Relaxed surfaces of BiIn3Rh4 (Im-3m)

Miller indices refer to the conventional cell with roughly a = 6.5 Å. A slab's termination, or an adsorbate's site, needn't be the most stable one. Unless it was free, the lattice is the bulk crystal's, which may come from another functional.

A (110) slab (2 Bi, 6 In and 8 Rh atoms), relaxed in RPBE with the first 8 atoms held:
16
Lattice="5.75 0 0 -1.9167 5.4211 0 0 0 21.5022" pbc="T T F"
Bi 0 0 5.652
In 1.917 2.711 5.952
Rh 2.875 0 6.189
Rh -0.958 2.711 6.189
Rh 0.958 1.355 8.327
In 3.833 1.355 8.327
In 0 4.066 8.327
Rh 2.875 4.066 8.327
In 0 0 10.614
Rh 2.875 0 10.582
Rh -0.958 2.711 10.582
Bi 1.917 2.711 10.667
Rh 0.943 1.334 12.797
Rh 2.89 4.087 12.797
In 3.874 1.326 13.196
In -0.041 4.095 13.196

A (110) slab with H added as an adsorbate (2 Bi, 1 H, 6 In and 8 Rh atoms), relaxed in RPBE with the first 8 atoms held:
17
Lattice="5.75 0 0 -1.9167 5.4211 0 0 0 21.5022" pbc="T T F"
Bi 0 0 5.652
In 1.917 2.711 5.952
Rh 2.875 0 6.189
Rh -0.958 2.711 6.189
Rh 0.958 1.355 8.327
In 3.833 1.355 8.327
In 0 4.066 8.327
Rh 2.875 4.066 8.327
In 0 0 10.6
Rh 2.875 0 10.618
Rh -0.958 2.711 10.618
Bi 1.917 2.711 10.683
Rh 0.859 1.215 12.887
Rh 2.974 4.206 12.887
In 3.765 1.403 13.16
In 0.068 4.018 13.16
H 0 0 13.905

A (110) slab with H added as an adsorbate (2 Bi, 1 H, 6 In and 8 Rh atoms), relaxed in RPBE with the first 8 atoms held:
17
Lattice="5.75 0 0 -1.9167 5.4211 0 0 0 21.5022" pbc="T T F"
Bi 0 0 5.652
In 1.917 2.711 5.952
Rh 2.875 0 6.189
Rh -0.958 2.711 6.189
Rh 0.958 1.355 8.327
In 3.833 1.355 8.327
In 0 4.066 8.327
Rh 2.875 4.066 8.327
In 0.003 0.005 10.62
Rh 2.845 0.043 10.596
Rh -0.909 2.698 10.596
Bi 1.935 2.738 10.651
Rh 2.894 4.098 12.786
Rh 0.955 1.359 12.925
In 3.87 1.353 13.167
In -0.019 4.104 13.169
H 0.903 1.242 14.511

A (110) slab with H added as an adsorbate (2 Bi, 1 H, 6 In and 8 Rh atoms), relaxed in RPBE with the first 8 atoms held:
17
Lattice="5.75 0 0 -1.9167 5.4211 0 0 0 21.5022" pbc="T T F"
In 3.875 1.326 5.768
In -0.042 4.095 5.768
Rh 0.952 1.346 6.16
Rh 2.881 4.075 6.16
In 0 0 8.327
Rh 2.875 0 8.327
Rh -0.958 2.711 8.327
Bi 1.917 2.711 8.327
Rh 0.97 1.32 10.625
In 3.882 1.34 10.612
In -0.048 4.081 10.614
Rh 2.863 4.103 10.628
Rh -0.955 2.705 12.74
Rh 0.966 5.42 12.836
In 1.919 2.705 12.979
Bi 3.835 5.415 13.287
H 2.874 0.032 14.428
